Relaxed crystal structures

Cu6TaNbTe8 (P-4m2), relaxed in r2SCAN+rVV10:
{"group": "P-4m2", "cell": {"a": 8.347, "c": 5.902}, "sites": [["Cu", "1a", 0, 0, 0], ["Cu", "1b", 0.5, 0.5, 0], ["Cu", "4i", 0.2504, 0.2504, 0.5], ["Ta", "1c", 0.5, 0.5, 0.5], ["Nb", "1d", 0, 0, 0.5], ["Te", "4j", 0.2594, 0, 0.2408], ["Te", "4k", 0.2407, 0.5, 0.2405]]}

BaLaZnTe3 (Pnma), relaxed in r2SCAN+rVV10:
{"group": "Pnma", "cell": {"a": 12.523, "b": 4.937, "c": 12.716}, "sites": [["Ba", "4c", 0.1928, 0.25, -0.0046], ["La", "4c", 0.5236, 0.25, 0.8214], ["Zn", "4c", 0.2586, 0.25, 0.2688], ["Te", "4c", 0.1089, 0.25, 0.4338], ["Te", "4c", 0.2832, 0.25, 0.7008], ["Te", "4c", 0.4533, 0.25, 0.3568]]}
